Relaxed structures from a DFT study of the asymmetric 46.4° grain boundary (12 -11 5)/(16 -3 -5) (Σ29) in L12 Al3Sc

They can include metastable forms and reference structures, such as a clean host or a free molecule. Learned potentials proposed many of the starting structures, and made any amorphous part.

A form of the boundary (402 Al and 134 Sc atoms), relaxed in r2SCAN:
536
Lattice="12.2598 0 -0.0011 -5.4488 23.1975 0.0127 -1.454 11.8732 32.9922" pbc="T T T"
Sc 6.13 0 0
Al 4.069 2.032 0.039
Sc 2.03 4.066 0.181
Al 1.368 13.636 0.173
Al -0.001 6.108 0.317
Al -0.685 15.691 0.328
Sc 10.23 8.152 0.444
Al -2.727 17.723 0.428
Al 7.499 19.769 0.511
Al 8.175 10.193 0.561
Al 5.456 21.811 0.649
Al 8.862 0.642 0.735
Sc 6.122 12.237 0.725
Al 6.81 2.678 0.772
Al 4.75 4.706 0.852
Al 4.088 14.274 0.867
Al 2.718 6.743 1.024
Sc 2.053 16.316 1.051
Al 0.698 8.8 1.175
Al 0.012 18.364 1.175
Al -1.355 10.844 1.282
Sc -2.044 20.394 1.258
Al -4.096 22.446 1.334
Sc 11.575 1.292 1.477
Al 9.534 3.326 1.521
Al 8.855 12.893 1.454
Sc 7.493 5.363 1.578
Al 6.815 14.922 1.594
Al 5.437 7.383 1.684
Al 4.769 16.963 1.729
Sc 3.419 9.426 1.9
Al 2.755 18.994 1.932
Al 0.703 21.034 1.99
Al -1.374 23.063 2.042
Al 1.379 11.474 2.057
Al 2.008 1.937 2.162
Sc -0.675 13.534 2.178
Al 0 3.956 2.292
Al -2.733 15.562 2.344
Al 10.223 6.007 2.352
Al 8.186 8.045 2.413
Sc 7.494 17.624 2.458
Al 6.148 10.088 2.593
Al 5.446 19.661 2.602
Al 1.36 23.704 2.731
Sc 4.739 2.532 2.781
Al 4.079 12.086 2.787
Sc 3.429 21.685 2.793
Al 2.69 4.587 2.987
Al 2.035 14.141 2.968
Sc 0.676 6.643 3.1
Al 0.001 16.192 3.099
Al -1.316 8.72 3.199
Al -2.035 18.235 3.219
Sc 8.88 10.743 3.313
Al -4.072 20.302 3.302
Al 7.474 3.22 3.517
Al 6.833 12.729 3.493
Al 6.115 22.368 3.482
Al 4.077 24.389 3.524
Al 5.386 5.23 3.552
Sc 4.758 14.743 3.587
Al 3.386 7.219 3.759
Al 2.709 16.79 3.869
Al 1.418 9.295 3.967
Al -0.645 11.35 3.974
Sc 0.686 18.834 3.961
Al -1.322 20.923 4.033
Sc -3.459 23.006 4.107
Al -2.701 13.385 4.217
Sc 10.185 3.885 4.294
Sc 6.127 7.912 4.346
Al -0.086 1.82 4.36
Al 8.232 5.939 4.359
Al 7.49 15.416 4.356
Al 5.377 17.477 4.454
Al 4.127 9.93 4.705
Al 3.386 19.504 4.806
Al 1.391 21.523 4.75
Al -0.717 23.568 4.789
Al 2.637 2.478 4.93
Sc 1.985 11.95 4.903
Al 0.051 14.088 4.946
Al 0.616 4.526 5.131
Al 8.964 8.558 5.063
Al 10.888 6.6 5.152
Sc -2.074 16.021 5.156
Al 6.884 10.504 5.345
Al -4.026 18.157 5.273
Sc 6.148 20.205 5.333
Al 5.379 3.064 5.39
Sc 1.971 24.257 5.418
Al 4.81 12.464 5.564
Al 2.718 14.589 5.78
Sc 3.36 5.065 5.896
Al 1.359 7.152 5.902
Al 4.047 22.233 5.908
Sc -0.572 9.364 5.999
Al 0.643 16.579 6.027
Al -1.357 18.716 6
Al -3.213 20.897 5.999
Al 6.243 5.692 6.099
Al 5.425 15.167 6.178
Al 8.048 3.726 6.282
Sc 7.538 13.172 6.272
Al 4.007 7.762 6.35
Al -0.909 12.158 6.528
Al 4.641 25.03 6.485
Al 6.753 22.812 6.554
Al 1.283 19.134 6.74
Al 2.261 9.677 6.842
Sc 3.396 17.207 6.794
Al -2.786 23.617 6.815
Al 7.201 8.071 6.919
Sc -0.423 21.431 6.9
Al 9.166 10.661 7.002
Al 6.201 17.754 6.968
Al 10.462 4.762 7.077
Al 8.063 15.928 7.123
Sc -4.872 25.645 7.185
Al 9.917 7.819 7.495
Al -0.121 24.203 7.481
Sc 5.18 10.033 7.641
Al 2.877 12.362 7.607
Al 7.521 19.85 7.734
Al -2.307 14.038 7.783
Sc 0.61 14.23 7.92
Sc 5.582 3.759 7.964
Al 0.783 5.258 8.024
Al -1.714 16.732 8.007
Al 2.495 21.145 8.001
Al 5.256 6.578 8.266
Al 5.442 12.769 8.314
Al 0.542 8.044 8.355
Al -2.158 19.625 8.45
Sc 2.634 24 8.375
Al 0.553 11.016 8.456
Sc 5.576 15.538 8.79
Al -2.146 25.438 8.819
Al 8.169 3.559 8.921
Sc 8.067 6.314 8.907
Al 0.855 16.965 8.945
Sc 5.329 21.133 8.895
Al -2.087 22.421 8.92
Al 3.265 5.035 9.11
Al 7.953 9.368 9.111
Al 5.423 23.977 9.089
Al 3.261 8.07 9.224
Al 5.205 18.272 9.18
Sc 8.097 12.282 9.293
Al 0.583 19.63 9.342
Sc 10.887 3.583 9.584
Al 0.589 22.431 9.637
Al 10.842 6.458 9.738
Al 3.334 10.829 9.667
Al 8.181 15.132 9.691
Sc 8.121 17.967 9.74
Al 3.366 13.882 9.774
Sc -1.505 9.398 9.863
Al -1.377 12.324 10.019
Al 0.618 25.245 10.03
Al 3.291 16.678 10.072
Al -4.172 20.958 10.077
Sc -4.173 23.86 10.14
Al 6.098 4.956 10.349
Al 3.234 19.579 10.284
Al 6.06 7.914 10.427
Sc -1.357 15.168 10.442
Al -4.124 26.733 10.36
Al 6.013 10.782 10.513
Al -1.376 18.015 10.64
Al 3.359 22.368 10.583
Sc 1.298 6.455 10.686
Al 1.262 9.338 10.864
Al 6.09 13.68 10.872
Al 3.419 25.163 10.924
Sc -1.417 20.852 11.042
Sc 1.306 12.242 11.051
Al 8.853 4.915 11.201
Al 6.109 16.588 11.226
Al -1.444 23.768 11.228
Al 8.787 7.792 11.316
Al 1.337 15.116 11.277
Al 6.1 19.489 11.383
Al 8.801 10.694 11.531
Al 6.074 22.312 11.512
Sc -1.43 26.644 11.48
Al 4.023 6.347 11.658
Sc 1.303 17.983 11.704
Al 8.857 13.538 11.796
Al 6.109 25.156 11.801
Sc 4.007 9.229 11.905
Al 1.306 20.826 11.943
Al 11.562 4.858 12.043
Al 4.015 12.129 12.092
Al 8.846 16.466 12.062
Al -0.748 7.758 12.229
Sc 1.321 23.652 12.215
Al -3.467 19.324 12.287
Al -0.735 10.645 12.425
Sc 4.034 15.014 12.393
Al -3.48 22.227 12.536
Al 1.328 26.539 12.499
Al 4.035 17.906 12.625
Sc 6.765 6.251 12.718
Al -0.71 13.494 12.68
Al -3.465 25.088 12.744
Al 6.754 9.146 12.869
Sc 4.029 20.774 12.906
Al 2 4.792 12.994
Al -0.703 16.382 12.965
Sc 6.757 12.019 13.091
Al 1.975 7.683 13.203
Al 4.051 23.612 13.173
Al -0.732 19.253 13.263
Al 1.971 10.57 13.414
Al 6.778 14.905 13.386
Sc 4.074 26.484 13.421
Al -0.733 22.135 13.526
Al 9.5 6.183 13.636
Al 1.988 13.431 13.652
Sc 6.766 17.804 13.654
Sc 9.484 9.065 13.814
Al -0.731 25.005 13.761
Al 2.005 16.316 13.947
Al 6.761 20.681 13.864
Al -0.738 27.899 13.994
Al 9.496 11.938 14.055
Sc 6.763 23.542 14.107
Al 4.706 7.585 14.198
Al 2.004 19.196 14.225
Sc -2.746 14.816 14.308
Al -5.484 26.418 14.345
Al 4.71 10.473 14.409
Al 1.997 22.055 14.495
Sc -0.043 6.109 14.558
Al -2.764 17.701 14.573
Al 4.716 13.347 14.658
Al 2.006 24.929 14.739
Al -0.054 8.997 14.753
Sc -2.779 20.578 14.822
Al 4.719 16.236 14.934
Sc -0.05 11.868 15.004
Al 2.001 27.802 14.973
Al -2.775 23.457 15.068
Al 7.447 7.513 15.178
Al 4.714 19.114 15.19
Al -0.038 14.739 15.252
Sc -2.772 26.333 15.295
Al 7.444 10.384 15.386
Al 4.72 21.989 15.447
Al 2.673 6.026 15.514
Sc -0.044 17.619 15.515
Al 7.449 13.266 15.631
Sc 2.662 8.914 15.729
Al 4.732 24.853 15.698
Al -0.047 20.501 15.796
Al 7.447 16.139 15.893
Al 4.73 27.74 15.92
Al 2.671 11.792 15.957
Sc -0.047 23.38 16.049
Al 10.169 7.428 16.125
Sc 2.673 14.662 16.216
Al 7.438 19.034 16.155
Al 10.166 10.308 16.342
Al -0.042 26.258 16.278
Al 7.441 21.91 16.401
Sc 5.401 5.945 16.493
Al 2.677 17.544 16.493
Al -2.087 13.178 16.585
Al -4.812 24.781 16.644
Al 5.396 8.83 16.708
Al -2.084 16.054 16.831
Sc 2.681 20.426 16.77
Sc 5.401 11.708 16.937
Al -4.815 27.66 16.861
Al 2.683 23.296 17.029
Al 0.624 7.348 17.066
Al -2.093 18.949 17.092
Al 5.402 14.588 17.189
Al 0.622 10.235 17.288
Sc 2.692 26.174 17.257
Al -2.095 21.822 17.355
Al 0.634 13.099 17.539
Sc 5.398 17.469 17.471
Al 2.681 29.062 17.471
Al -2.09 24.705 17.599
Sc 8.126 8.755 17.69
Al 5.392 20.349 17.734
Al 0.64 15.975 17.796
Al -2.093 27.575 17.808
Al 8.129 11.631 17.918
Al 3.353 7.286 18.013
Sc 5.404 23.22 17.982
Al 0.635 18.852 18.052
Al 3.348 10.159 18.246
Sc 8.133 14.51 18.164
Al 5.408 26.091 18.233
Al 0.638 21.741 18.328
Al 8.118 17.388 18.413
Sc 5.397 28.979 18.428
Al 3.357 13.033 18.491
Al 10.838 8.671 18.641
Al 0.644 24.615 18.577
Sc 8.1 20.272 18.677
Al 3.35 15.892 18.76
Al 0.648 27.503 18.788
Sc -1.409 11.546 18.879
Al -4.142 23.15 18.931
Al 6.092 7.189 18.992
Al 3.349 18.773 19.039
Al -1.407 14.408 19.122
Al 6.085 10.083 19.225
Sc -4.13 26.024 19.172
Sc -1.412 17.284 19.332
Al 3.366 21.657 19.334
Al -4.146 28.905 19.35
Al 6.087 12.953 19.459
Sc 1.28 8.604 19.565
Al -1.424 20.183 19.6
Al 3.383 24.518 19.572
Al 6.086 15.835 19.723
Al 1.303 11.476 19.813
Al 3.379 27.405 19.783
Sc -1.403 23.069 19.895
Al 6.057 18.706 20.02
Al 3.354 30.296 19.992
Sc 1.325 14.314 20.08
Al -1.4 25.942 20.117
Al 8.819 10.001 20.241
Al 6.064 21.594 20.306
Sc -1.411 28.837 20.268
Al 8.834 12.862 20.45
Al 1.319 17.182 20.361
Al 4.026 8.549 20.487
Sc 1.32 20.074 20.593
Al 6.089 24.443 20.561
Al 8.821 15.764 20.699
Sc 4.033 11.436 20.771
Al 6.102 27.33 20.757
Al -3.492 18.622 20.923
Al 1.339 22.959 20.893
Al -6.208 30.23 20.942
Al 4.048 14.262 21.042
Sc 1.347 25.859 21.081
Al -0.755 9.932 21.185
Al -3.503 21.55 21.19
Sc 4.051 17.105 21.282
Al 1.331 28.741 21.328
Sc 6.784 8.445 21.506
Al -0.72 12.776 21.474
Al -3.447 24.394 21.455
Al -0.746 15.599 21.603
Al 4.017 19.972 21.709
Al -3.433 27.296 21.67
Al 6.798 11.32 21.758
Al -0.755 18.5 21.76
Al -3.499 30.174 21.785
Sc 6.771 14.236 21.944
Sc 4.048 22.846 21.935
Al 1.935 9.925 22.062
Al -0.736 21.408 22.114
Al 4.092 25.75 22.122
Al 6.73 17.073 22.346
Sc 4.056 28.633 22.299
Al 1.995 12.72 22.403
Sc 6.711 19.921 22.544
Al -0.659 24.306 22.473
Al 9.478 8.355 22.625
Al -0.706 27.174 22.558
Al -0.744 30.132 22.637
Al 2.12 15.509 22.702
Sc 9.527 11.228 22.846
Al 9.526 14.13 22.909
Al 2.063 18.41 22.914
Al 4.736 9.843 22.956
Al 6.731 22.764 22.967
Sc 6.859 25.69 23.123
Sc -2.767 17.121 23.246
Al 1.988 21.206 23.211
Al -5.488 28.63 23.248
Al 4.766 12.657 23.349
Al -2.827 19.956 23.295
Al 2.02 24.259 23.319
Sc -5.533 31.505 23.401
Al 4.771 15.459 23.644
Sc -2.743 22.806 23.693
Al 0.149 16.816 23.806
Al 2.093 27.018 23.762
Al -0.069 11.111 23.897
Al -2.599 25.72 23.874
Al 2.089 30.053 23.876
Al 4.499 18.123 24.04
Al 7.441 12.668 24.066
Sc 0.025 13.955 24.091
Sc -2.713 28.774 24.078
Al -2.815 31.529 24.065
Al 7.5 9.65 24.167
Sc -0.222 19.55 24.195
Al 7.512 15.464 24.536
Al 4.801 24.072 24.529
Sc 2.72 11.088 24.611
Al 4.812 27.044 24.631
Al -0.088 22.319 24.672
Al 0.098 28.51 24.72
Al 2.859 13.943 24.984
Al 7.068 18.356 24.979
Al 4.571 29.83 24.962
Sc -0.228 31.329 25.022
Sc 4.744 20.858 25.066
Al 7.661 21.051 25.202
Al -2.167 15.239 25.252
Sc 0.174 25.055 25.345
Al 2.477 22.726 25.379
Al 5.475 10.886 25.505
Al -4.563 27.27 25.49
Sc 10.226 9.443 25.801
Al -2.709 19.16 25.863
Al -5.108 30.326 25.909
Al -0.847 17.334 26.018
Al -3.812 24.427 25.983
Sc 5.777 13.657 26.086
Al 3.093 25.411 26.144
Al -1.847 27.017 26.067
Al 8.14 11.471 26.171
Al 4.071 15.954 26.246
Sc 1.958 17.881 26.192
Al -1.399 12.277 26.431
Al 0.713 10.058 26.501
Al 6.263 22.93 26.458
Al 1.347 27.326 26.636
Sc -2.184 21.916 26.714
Al -2.694 31.362 26.704
Al -0.071 19.921 26.808
Al -0.889 29.396 26.887
Al 8.567 14.191 26.987
Al 6.711 16.372 26.986
Al 4.711 18.509 26.959
Sc 5.926 25.724 26.987
Al 1.307 12.855 27.078
Al 3.995 27.936 27.084
Sc 1.994 30.023 27.09
Al 2.636 20.499 27.206
Al 0.544 22.624 27.422
Sc 3.383 10.831 27.568
Al -1.53 24.584 27.641
Al -0.025 32.024 27.596
Sc -0.794 14.883 27.653
Al 9.38 16.931 27.713
Sc 7.428 19.067 27.83
Al -5.534 28.488 27.833
Al -3.61 26.531 27.923
Al 4.738 30.562 27.855
Al 5.303 21 28.04
Sc 3.369 23.138 28.083
Al 2.717 32.61 28.056
Al 6.071 11.52 28.196
Al 3.963 13.565 28.235
Al 1.968 15.584 28.18
Al 1.227 25.158 28.281
Al -0.023 17.611 28.532
Al -2.136 19.672 28.63
Sc -0.773 27.176 28.64
Al -2.878 29.149 28.627
Al 5.44 33.268 28.626
Sc -4.831 31.204 28.692
Al 8.055 21.703 28.769
Sc 8.813 12.082 28.878
Al 6.676 14.165 28.953
Sc 4.668 16.254 29.025
Al 5.999 23.739 29.012
Al 3.937 25.793 29.019
Al 2.645 18.298 29.116
Al 1.968 27.869 29.227
Sc 0.596 20.345 29.399
Al -0.032 29.858 29.434
Al 1.277 10.699 29.462
Al -0.761 12.721 29.504
Al -1.479 22.359 29.492
Al -2.12 31.868 29.468
Al 9.426 14.787 29.684
Sc -3.526 24.345 29.673
Al 7.389 16.853 29.767
Al 6.67 26.369 29.786
Al 5.353 18.896 29.887
Sc 4.678 28.445 29.886
Al 3.319 20.947 30.018
Al 2.664 30.501 29.999
Sc 1.925 13.403 30.193
Al 1.275 23.002 30.199
Sc 0.615 32.556 30.205
Al 3.994 11.385 30.255
Al -0.092 15.428 30.383
Al -0.794 25 30.393
Sc -2.14 17.464 30.528
Al 8.087 19.527 30.642
Al -2.832 27.043 30.573
Al -4.869 29.081 30.634
Al 5.354 31.132 30.694
Sc 6.029 21.554 30.808
Al 3.346 33.151 30.824
Al 6.728 12.026 30.944
Al 3.975 23.614 30.929
Al 4.651 14.054 30.996
Al 2.599 16.094 31.054
Sc 1.935 25.662 31.086
Al 0.585 18.125 31.257
Al -0.083 27.705 31.301
Al -1.461 20.166 31.392
Sc -2.139 29.725 31.408
Al -3.501 22.195 31.532
Al -4.18 31.762 31.465
Sc -6.221 33.796 31.509
Al 9.45 12.642 31.652
Sc 7.398 14.694 31.728
Al 6.709 24.244 31.703
Al 5.342 16.724 31.811
Al 4.656 26.288 31.811
Sc 3.301 18.772 31.935
Al 2.636 28.345 31.962
Al 1.266 20.814 32.118
Al 0.604 30.382 32.133
Al -1.456 32.41 32.214
Al -0.102 13.277 32.337
Sc -0.768 22.851 32.261
Al -3.508 34.446 32.251
Al -2.821 24.895 32.425
Al -2.145 15.319 32.475
Sc -4.876 26.936 32.542
Al 8.081 17.365 32.558
Al 6.039 19.397 32.658
Al 5.355 28.98 32.669
Al 3.986 21.452 32.813
Sc 3.324 31.022 32.805
Al 1.285 33.056 32.947
Al 1.951 23.472 32.992
